Relaxed point defects in GeSiS3 (P21/c)

Each is one defect in a periodic cell, named by the atoms that it adds and removes. Nearby atoms may have rearranged, and its site needn't be the most stable one. Unless it was free, the lattice is the bulk crystal's, which may come from another functional.

S in place of one Si atom (Ge12S37Si11, charge +2), loosely relaxed in r2SCAN+rVV10:
60
Lattice="0 10.4902 0 -8.7868 0 6.5437 3.564 0 12.4371" pbc="T T T"
S -0.486 3.465 0.715
Ge -1.367 5.614 1.419
Ge 0.442 0.655 1.658
S -0.281 8.705 2.494
S 0.759 5.58 2.702
Si -3.104 2.892 3.301
S -2.557 4.944 3.583
S -1.408 1.766 3.844
S -4.818 2.467 4.5
Ge -2.219 10.116 4.637
Ge -0.71 4.649 5.103
S -4.861 7.691 5.237
S -1.317 6.949 5.677
S -0.117 10.16 5.849
S -7.093 10.211 6.138
Si 0.338 8.115 6.164
Si -6.629 8.141 6.338
Si -3.956 2.391 6.455
S -3.364 0.349 6.753
S -2.287 3.606 6.95
S 1.399 2.743 7.474
S -5.655 2.801 7.683
Ge -3.035 5.779 7.857
Ge -1.327 0.467 8.092
S 1.321 7.973 8.058
S -5.801 7.932 8.415
S -2.062 8.78 8.839
S -0.977 5.551 9.067
Si -0.391 7.587 9.324
Si 2.274 2.882 9.433
S -7.542 7.538 9.496
Si -4.784 2.888 9.654
S -4.253 4.939 9.957
S -3.088 1.731 10.109
S 0.56 2.439 10.644
S -6.517 2.46 10.834
Ge -3.833 10.05 10.937
Ge -2.209 4.796 11.257
S 0.474 7.737 11.281
S -6.681 7.641 11.418
S -2.944 6.984 12.013
S -1.804 10.191 12.231
Si -1.259 8.142 12.492
Si 1.38 2.303 12.616
Si -5.666 2.34 12.81
S 1.98 0.262 12.903
S -5.09 0.298 13.077
S -3.993 3.52 13.293
S -0.356 2.765 13.767
Ge -4.753 5.683 14.071
Ge -3.054 0.479 14.376
S -0.4 8 14.47
S -3.799 8.797 15.21
S -2.712 5.564 15.381
Si -2.133 7.605 15.669
S -5.979 4.936 16.241
S -4.813 1.743 16.464
Ge -5.54 10.046 17.19
Ge -3.918 4.814 17.504
S -4.728 6.986 18.324

S in place of one Ge atom (Ge11S37Si12, charge +2), loosely relaxed in r2SCAN+rVV10:
60
Lattice="0 10.4902 0 -8.7868 0 6.5437 3.564 0 12.4371" pbc="T T T"
S -0.443 3.398 0.735
Ge -1.343 5.565 1.399
S -0.027 0.035 1.645
S -0.512 8.768 2.572
S 0.691 5.607 2.739
Si -3.08 2.897 3.358
S -2.536 4.948 3.572
S -1.373 1.791 3.898
S -4.819 2.469 4.513
Ge -2.121 10.178 4.75
Ge -0.53 4.839 4.959
S -4.822 7.674 5.191
S -1.253 7.059 5.623
S -7.019 10.191 6.033
S -0.072 10.244 5.971
Si 0.431 8.177 6.188
Si -6.555 8.125 6.343
Si -3.972 2.418 6.487
S -3.372 0.362 6.78
S -2.3 3.604 6.945
S 1.392 2.739 7.49
S -5.695 2.788 7.685
Ge -3.054 5.746 7.823
Ge -1.341 0.494 8.14
S 1.315 7.971 8.131
S -5.775 8.096 8.351
S -2.077 8.788 8.838
S -1.002 5.561 9.074
Si -0.413 7.597 9.343
Si 2.301 2.82 9.429
Si -4.832 2.915 9.646
Si -7.434 7.589 9.554
S 2.793 4.873 9.753
S -4.271 4.963 9.935
S -3.132 1.761 10.118
S 0.624 2.261 10.669
S -6.566 2.508 10.834
Ge -3.843 10.061 10.899
Ge -2.238 4.829 11.241
S 0.439 7.705 11.307
S -6.627 7.807 11.501
S -2.99 7.001 12.031
S -1.803 10.201 12.191
Si -1.291 8.142 12.489
Si 1.437 2.311 12.64
S 1.941 0.129 12.821
Si -5.693 2.358 12.786
S -5.099 0.319 13.046
S -4.014 3.531 13.286
S -0.307 2.667 13.8
Ge -4.813 5.666 14.103
Ge -3.052 0.584 14.282
S -0.437 8.014 14.462
S -3.803 8.851 15.172
S -2.755 5.579 15.389
Si -2.141 7.604 15.676
S -4.733 1.723 16.389
Ge -5.289 9.96 16.993
Ge -3.919 4.828 17.548
S -4.704 7.021 18.307

S in place of one Ge atom (Ge11S37Si12, charge +1, atomic moments summing to 0.7 μB), loosely relaxed in r2SCAN+rVV10:
60
Lattice="0 10.4902 0 -8.7868 0 6.5437 3.564 0 12.4371" pbc="T T T"
S -0.437 3.403 0.758
Ge -1.302 5.579 1.394
S 0.039 0.002 1.714
S -0.522 8.75 2.647
S 0.729 5.584 2.724
Si -3.089 2.916 3.382
S -2.542 4.974 3.556
S -1.408 1.827 3.968
S -4.836 2.527 4.542
Ge -2.211 10.19 4.728
Ge -0.55 4.813 4.937
S -4.823 7.591 5.178
S -1.256 7.031 5.636
S -6.914 10.22 5.864
S -0.127 10.229 5.949
Si 0.419 8.173 6.168
Si -6.546 8.184 6.299
Si -3.992 2.428 6.515
S -3.408 0.379 6.819
S -2.318 3.614 6.97
S 1.388 2.737 7.515
S -5.714 2.799 7.715
Ge -3.069 5.761 7.814
Ge -1.349 0.495 8.117
S 1.309 7.988 8.113
S -5.811 8.161 8.334
S -2.086 8.797 8.839
S -1.007 5.574 9.057
Si -0.416 7.609 9.323
Si 2.306 2.833 9.454
Si -7.457 7.591 9.533
Si -4.842 2.92 9.671
S 2.781 4.895 9.757
S -4.278 4.967 9.951
S -3.143 1.77 10.143
S 0.643 2.247 10.703
S -6.573 2.496 10.86
Ge -3.857 10.064 10.898
Ge -2.228 4.818 11.227
S 0.447 7.72 11.282
S -6.637 7.798 11.488
S -2.973 6.992 12.005
S -1.81 10.197 12.186
Si -1.283 8.142 12.471
Si 1.464 2.273 12.682
S 2.049 0.128 12.807
Si -5.697 2.347 12.812
S -5.103 0.307 13.061
S -4.022 3.528 13.286
S -0.296 2.627 13.826
Ge -4.806 5.664 14.098
Ge -3.052 0.512 14.311
S -0.42 7.992 14.436
S -3.789 8.779 15.103
S -2.749 5.547 15.37
Si -2.125 7.573 15.649
S -4.725 1.75 16.38
Ge -5.279 9.972 16.999
Ge -3.926 4.866 17.552
S -4.702 7.061 18.297

Si in place of one S atom (Ge12S35Si13, charge -2), relaxed in r2SCAN+rVV10:
60
Lattice="0 10.4902 0 -8.7868 0 6.5437 3.564 0 12.4371" pbc="T T T"
S -0.58 3.552 0.611
Ge -1.278 5.725 1.512
Ge 0.062 0.778 2.008
S -0.363 8.805 2.602
Si -3.087 2.845 3.253
S -2.532 4.903 3.556
S -1.535 1.56 3.702
S -4.797 2.532 4.517
Ge -1.94 9 4.598
Ge -0.488 4.675 4.82
S -4.923 7.656 5.209
Si -1.201 6.847 5.709
S -0.137 10.088 5.859
S -7.142 10.224 6.139
Si 0.57 8.107 6.312
Si -6.632 8.198 6.404
Si -3.911 2.342 6.486
S -3.437 0.307 6.794
S -2.22 3.524 6.865
S 1.385 2.768 7.446
Ge -2.806 5.909 7.392
S -5.628 2.833 7.702
Ge -1.36 0.483 7.89
S 1.442 8.132 8.295
S -5.76 8.035 8.357
S -2.028 8.817 8.878
S -0.978 5.616 9
S -7.991 5.58 9.269
Si -0.353 7.626 9.342
Si 2.237 2.899 9.411
Si -7.446 7.622 9.609
Si -4.778 2.963 9.675
S -4.314 4.976 10.051
S -3.085 1.804 10.167
S 0.488 2.502 10.575
S -6.508 2.415 10.838
Ge -3.792 10.1 10.835
Ge -2.249 4.839 11.13
S 0.431 7.68 11.352
S -6.517 7.82 11.524
S -2.98 7.001 12.021
S -1.814 10.196 12.237
Si -1.299 8.14 12.508
Si 1.294 2.39 12.555
Si -5.671 2.326 12.808
S 1.864 0.356 12.854
S -5.097 0.292 13.073
S -4.008 3.473 13.366
S -0.427 2.827 13.729
Ge -4.761 5.656 14.048
Ge -3.093 0.45 14.389
S -0.455 8.007 14.484
S -3.838 8.762 15.158
S -2.75 5.551 15.379
Si -2.183 7.589 15.671
S -6.003 4.946 16.239
S -4.88 1.741 16.472
Ge -5.568 10.05 17.315
Ge -3.981 4.839 17.568
S -4.737 7.016 18.333

Si in place of one S atom (Ge12S35Si13, charge -1, atomic moments summing to 0.5 μB), loosely relaxed in r2SCAN+rVV10:
60
Lattice="0 10.4902 0 -8.7868 0 6.5437 3.564 0 12.4371" pbc="T T T"
S -0.579 3.517 0.617
Ge -1.284 5.702 1.459
Ge 0.101 0.768 1.942
S -0.373 8.796 2.617
S 0.742 5.548 2.741
Si -3.096 2.841 3.242
S -2.596 4.917 3.537
S -1.489 1.617 3.703
S -4.811 2.508 4.497
Ge -1.922 9.125 4.583
Ge -0.628 4.642 4.862
S -4.928 7.667 5.226
Si -1.276 6.913 5.723
S -0.099 10.125 5.869
S -7.148 10.224 6.167
Si 0.556 8.138 6.347
Si -3.917 2.317 6.449
Si -6.641 8.19 6.423
S -3.416 0.296 6.779
S -2.202 3.518 6.863
S 1.395 2.777 7.441
Ge -2.712 5.788 7.491
S -5.608 2.857 7.664
Ge -1.356 0.465 7.925
S 1.452 8.152 8.308
S -5.777 8.004 8.383
S -2.017 8.772 8.83
S -0.887 5.579 9.038
Si 2.241 2.89 9.413
Si -0.333 7.626 9.363
Si -4.764 2.979 9.639
Si -7.476 7.583 9.619
S -4.237 5.008 9.921
S -3.092 1.808 10.151
S 0.488 2.482 10.572
S -6.498 2.495 10.818
Ge -3.828 10.109 10.864
Ge -2.238 4.831 11.174
S 0.439 7.686 11.369
S -6.569 7.707 11.559
S -2.978 6.996 12.019
S -1.827 10.196 12.23
Si -1.303 8.146 12.517
Si 1.291 2.364 12.553
Si -5.667 2.361 12.79
S 1.857 0.331 12.861
S -5.101 0.318 13.05
S -4.002 3.523 13.319
S -0.437 2.809 13.724
Ge -4.765 5.694 14.072
Ge -3.094 0.467 14.391
S -0.457 8.025 14.493
S -3.841 8.784 15.178
S -2.745 5.565 15.389
Si -2.183 7.606 15.683
S -5.999 4.937 16.242
S -4.873 1.728 16.458
Ge -5.567 10.037 17.312
Ge -3.965 4.835 17.556
S -4.739 7.005 18.336

Si in place of one Ge atom (Ge11S36Si13, charge +2), loosely relaxed in r2SCAN+rVV10:
60
Lattice="0 10.4902 0 -8.7868 0 6.5437 3.564 0 12.4371" pbc="T T T"
S -0.486 3.309 0.584
Ge -1.285 5.461 1.431
Si -0.525 10.44 1.571
S -0.555 8.581 2.617
Si -2.853 2.661 3.146
S -1.091 1.303 3.31
S -2.301 4.657 3.607
S -4.461 2.089 4.419
Ge -2.097 9.763 4.852
Ge -0.278 4.792 4.964
S -5.067 8.332 5.22
S -1.188 6.951 5.663
S -0.038 10.153 5.986
Si 0.488 8.108 6.241
Si -3.748 2.276 6.462
Si -6.751 8.317 6.524
S -7.599 10.4 6.685
S -3.257 0.244 6.913
S -2.084 3.451 6.925
S 1.438 2.905 7.394
S -5.518 2.812 7.542
Ge -2.938 5.627 7.727
Ge -1.252 0.36 8.235
S 1.344 7.952 8.2
S -5.794 8.092 8.405
S -2.066 8.676 8.893
S -0.928 5.484 9.054
S -7.978 5.489 9.23
Si 2.281 2.964 9.366
Si -0.394 7.511 9.391
Si -4.747 2.924 9.554
Si -7.462 7.514 9.569
S -4.183 4.96 9.866
S -3.094 1.745 10.115
S 0.506 2.528 10.501
S -6.492 2.55 10.744
Ge -3.923 10.083 10.879
Ge -2.205 4.779 11.248
S 0.41 7.616 11.384
S -6.62 7.661 11.527
S -2.994 6.945 12.061
S -1.888 10.17 12.173
Si 1.304 2.357 12.455
Si -1.332 8.133 12.528
S 1.47 0.166 12.602
Si -5.641 2.471 12.722
S -5.138 0.414 12.998
S -3.961 3.622 13.279
S -0.331 2.829 13.732
Ge -4.712 5.793 14.098
Ge -3.109 0.578 14.274
S -0.504 8.122 14.528
S -3.946 8.926 15.133
S -2.698 5.721 15.517
Si -2.262 7.809 15.709
S -5.955 4.99 16.279
S -4.852 1.744 16.387
Ge -5.627 10.062 17.051
Ge -3.922 4.927 17.569
S -4.771 7.122 18.335

Si in place of one Ge atom (Ge11S36Si13, charge +1, atomic moments summing to 0.6 μB), loosely relaxed in r2SCAN+rVV10:
60
Lattice="0 10.4902 0 -8.7868 0 6.5437 3.564 0 12.4371" pbc="T T T"
S -0.485 3.378 0.664
Ge -1.289 5.547 1.422
Si -0.069 0.184 1.593
S -0.417 8.738 2.553
S 0.768 5.557 2.715
Si -3.002 2.793 3.26
S -1.323 1.517 3.598
S -2.425 4.823 3.59
S -4.709 2.373 4.477
Ge -2.15 9.927 4.695
Ge -0.391 4.766 4.912
S -4.908 7.911 5.212
S -1.194 6.932 5.654
S -0.093 10.156 5.928
Si 0.462 8.115 6.194
S -7.342 10.234 6.339
Si -6.636 8.174 6.437
Si -3.888 2.34 6.471
S -3.343 0.298 6.788
S -2.209 3.501 6.94
S 1.396 2.807 7.439
S -5.626 2.778 7.637
Ge -2.984 5.676 7.741
Ge -1.316 0.418 8.106
S 1.324 7.974 8.153
S -5.741 8.054 8.375
S -2.084 8.731 8.847
S -0.964 5.524 9.055
Si -0.411 7.562 9.346
Si 2.26 2.899 9.401
Si -4.791 2.902 9.614
Si -7.441 7.584 9.555
S -4.23 4.944 9.895
S -3.117 1.734 10.122
S 0.516 2.489 10.584
S -6.528 2.492 10.799
Ge -3.877 10.057 10.903
Ge -2.219 4.785 11.224
S 0.431 7.68 11.319
S -6.606 7.719 11.516
S -2.974 6.96 12.033
S -1.844 10.177 12.208
Si 1.337 2.35 12.548
Si -1.298 8.13 12.504
S 1.74 0.225 12.754
Si -5.675 2.391 12.771
S -5.119 0.345 13.045
S -4 3.56 13.282
S -0.356 2.815 13.757
Ge -4.743 5.728 14.087
Ge -3.089 0.532 14.329
S -0.444 8.037 14.482
S -3.848 8.857 15.197
S -2.707 5.617 15.421
Si -2.175 7.674 15.683
S -5.961 4.933 16.263
S -4.86 1.709 16.428
Ge -5.591 10 17.113
Ge -3.905 4.826 17.527
S -4.707 6.992 18.33

Ge in place of one S atom (Ge13S35Si12, charge -2), relaxed in r2SCAN+rVV10:
60
Lattice="0 10.4902 0 -8.7868 0 6.5437 3.564 0 12.4371" pbc="T T T"
S -0.588 3.565 0.602
Ge -1.294 5.73 1.509
Ge 0.096 0.758 1.984
S -0.365 8.822 2.599
Si -3.083 2.83 3.245
S -2.548 4.89 3.543
S -1.497 1.583 3.689
S -4.79 2.501 4.511
Ge -1.966 9.116 4.604
Ge -0.496 4.682 4.798
S -4.921 7.657 5.21
Ge -1.266 6.88 5.7
S -0.12 10.123 5.868
S -7.139 10.224 6.132
Si 0.57 8.13 6.317
Si -6.632 8.196 6.402
Si -3.906 2.327 6.481
S -3.426 0.291 6.798
S -2.221 3.513 6.864
S 1.387 2.769 7.442
Ge -2.84 5.88 7.426
S -5.619 2.824 7.701
Ge -1.354 0.491 7.907
S 1.443 8.14 8.301
S -5.766 8.039 8.359
S -2.024 8.823 8.89
S -0.983 5.614 9.006
S -7.999 5.59 9.258
Si -0.352 7.624 9.345
Si 2.237 2.899 9.409
Si -7.455 7.632 9.611
Si -4.773 2.955 9.677
S -4.313 4.967 10.067
S -3.08 1.796 10.166
S 0.488 2.495 10.572
S -6.505 2.41 10.837
Ge -3.784 10.088 10.836
Ge -2.242 4.834 11.141
S 0.435 7.671 11.355
S -6.521 7.825 11.525
S -2.975 6.997 12.024
S -1.81 10.191 12.243
Si -1.293 8.135 12.512
Si 1.297 2.387 12.551
S 1.877 0.356 12.849
Si -5.669 2.32 12.807
S -5.095 0.286 13.075
S -4.005 3.466 13.37
S -0.43 2.798 13.726
Ge -4.76 5.65 14.048
Ge -3.092 0.446 14.391
S -0.451 7.999 14.489
S -3.836 8.757 15.159
S -2.75 5.545 15.383
Si -2.183 7.583 15.672
S -6.005 4.947 16.237
S -4.879 1.742 16.471
Ge -5.569 10.05 17.309
Ge -3.988 4.835 17.572
S -4.737 7.017 18.331

Ge in place of one S atom (Ge13S35Si12, charge -1, atomic moments summing to 0.6 μB), loosely relaxed in r2SCAN+rVV10:
60
Lattice="0 10.4902 0 -8.7868 0 6.5437 3.564 0 12.4371" pbc="T T T"
S -0.575 3.539 0.612
Ge -1.292 5.71 1.48
Ge 0.148 0.707 1.922
S -0.381 8.807 2.628
S 0.733 5.564 2.762
Si -3.085 2.828 3.24
S -2.61 4.899 3.549
S -1.439 1.655 3.696
S -4.797 2.451 4.492
Ge -2.002 9.321 4.615
Ge -0.648 4.631 4.9
S -4.927 7.676 5.222
Ge -1.386 6.979 5.693
S -0.084 10.168 5.879
S -7.148 10.222 6.161
Si 0.556 8.154 6.32
Si -3.914 2.282 6.447
Si -6.642 8.186 6.42
S -3.408 0.259 6.798
S -2.208 3.481 6.881
S 1.398 2.78 7.437
Ge -2.779 5.736 7.535
S -5.603 2.829 7.661
Ge -1.334 0.448 7.949
S 1.446 8.153 8.29
S -5.776 8.005 8.377
S -2.017 8.756 8.837
S -0.887 5.565 9.019
Si 2.246 2.89 9.409
Si -0.33 7.612 9.352
Si -4.762 2.962 9.637
Si -7.479 7.599 9.618
S -4.225 4.995 9.913
S -3.09 1.796 10.152
S 0.498 2.472 10.573
S -6.501 2.505 10.815
Ge -3.826 10.098 10.869
Ge -2.224 4.819 11.18
S 0.444 7.674 11.361
S -6.548 7.755 11.545
S -2.967 6.985 12.014
S -1.822 10.188 12.227
Si -1.293 8.138 12.513
Si 1.309 2.366 12.553
Si -5.664 2.368 12.784
S 1.875 0.332 12.859
S -5.099 0.324 13.044
S -4.001 3.535 13.31
S -0.426 2.783 13.724
Ge -4.765 5.704 14.072
Ge -3.09 0.471 14.383
S -0.453 8.021 14.493
S -3.838 8.789 15.17
S -2.749 5.567 15.392
Si -2.183 7.607 15.681
S -5.998 4.938 16.238
S -4.867 1.729 16.451
Ge -5.568 10.037 17.303
Ge -3.976 4.835 17.566
S -4.744 7.007 18.337

Ge in place of one Si atom (Ge13S36Si11, charge -2), loosely relaxed in r2SCAN+rVV10:
60
Lattice="0 10.4902 0 -8.7868 0 6.5437 3.564 0 12.4371" pbc="T T T"
S -0.681 3.518 0.511
Ge -1.174 5.615 1.624
Ge 0.113 0.652 1.811
S -0.506 9.051 2.603
S 0.718 4.911 2.834
Si -3.137 2.871 3.318
S -2.561 4.894 3.663
S -1.485 1.684 3.771
Ge -1.901 9.704 4.413
S -4.858 2.486 4.536
Ge -0.409 4.56 4.836
S -4.806 7.82 5.099
S -1.042 6.963 5.601
S -0.027 10.168 5.902
S -8.115 6.978 6.06
Si 0.624 8.124 6.17
S -7.158 10.225 6.17
Si -6.43 8.227 6.443
Si -3.97 2.303 6.504
S -3.412 0.294 6.767
S -2.317 3.489 7.01
S 1.402 2.85 7.46
S -5.701 2.769 7.692
Ge -2.992 5.719 7.658
Ge -1.366 0.473 7.946
S 1.336 8.04 8.211
S -5.398 8.146 8.252
S -2.071 8.805 8.863
S -0.992 5.584 9.02
Si -0.413 7.622 9.331
Si 2.206 2.939 9.448
Ge -7.359 7.437 9.508
Si -4.831 2.922 9.641
S -4.272 4.973 9.87
S -3.158 1.772 10.172
S 0.39 2.564 10.526
S -6.521 2.462 10.878
Ge -3.903 10.07 10.892
Ge -2.243 4.806 11.156
S 0.421 7.671 11.311
S -6.376 7.731 11.708
S -2.978 6.962 12.009
S -1.875 10.178 12.228
Si 1.197 2.386 12.503
Si -1.303 8.133 12.475
S 1.76 0.359 12.768
Si -5.657 2.381 12.832
S -5.128 0.334 13.1
S -3.996 3.567 13.297
S -0.472 2.803 13.784
Ge -4.757 5.745 14.106
Ge -3.115 0.438 14.405
S -0.44 8.004 14.423
S -3.85 8.752 15.154
S -2.722 5.57 15.419
Si -2.152 7.614 15.639
S -5.98 4.976 16.285
S -4.939 1.721 16.471
Ge -5.586 10.005 17.329
Ge -3.941 4.82 17.596

Ge in place of one Si atom (Ge13S36Si11, charge -1, atomic moments summing to 0.6 μB), relaxed in r2SCAN+rVV10:
60
Lattice="0 10.4902 0 -8.7868 0 6.5437 3.564 0 12.4371" pbc="T T T"
S -0.548 3.563 0.619
Ge -1.264 5.722 1.481
Ge 0.229 0.478 1.717
S -0.648 8.841 2.329
S 0.762 5.563 2.734
Si -3.055 2.865 3.324
S -2.463 4.896 3.634
S -1.396 1.646 3.753
Ge -1.946 9.808 4.386
S -4.783 2.486 4.523
Ge -0.349 4.765 4.833
S -4.875 7.758 5.195
S -1.094 6.916 5.702
S 0.024 10.063 5.804
S -7.179 10.199 6.121
Si 0.614 8.037 6.254
Si -6.581 8.167 6.435
Si -3.907 2.292 6.486
S -3.363 0.259 6.713
S -2.242 3.47 6.99
S 1.37 2.808 7.441
S -5.646 2.749 7.666
Ge -2.988 5.656 7.708
Ge -1.337 0.392 7.939
S -5.674 8.033 8.335
S 1.29 8.108 8.295
S -2.127 8.765 8.86
S -0.978 5.563 9.059
Si 2.217 2.931 9.411
Si -0.456 7.61 9.387
Si -4.8 2.888 9.627
Ge -7.485 7.764 9.748
S -4.234 4.933 9.883
S -3.13 1.72 10.134
S 0.458 2.589 10.586
S -6.53 2.479 10.822
Ge -3.895 10.043 10.894
Ge -2.223 4.779 11.204
S 0.394 7.678 11.359
S -6.401 7.36 11.888
S -2.981 6.942 12.035
S -1.883 10.17 12.23
Si 1.319 2.444 12.547
Si -1.324 8.131 12.531
S 1.83 0.394 12.772
Si -5.686 2.389 12.796
S -5.138 0.343 13.071
S -4.029 3.581 13.274
S -0.379 2.837 13.795
Ge -4.74 5.78 14.099
Ge -3.126 0.459 14.39
S -0.469 8.054 14.492
S -3.864 8.772 15.175
S -2.692 5.567 15.417
Si -2.179 7.613 15.691
S -5.99 4.963 16.249
S -4.915 1.731 16.441
Ge -5.616 10.028 17.251
Ge -3.957 4.817 17.553
S -4.688 6.982 18.358
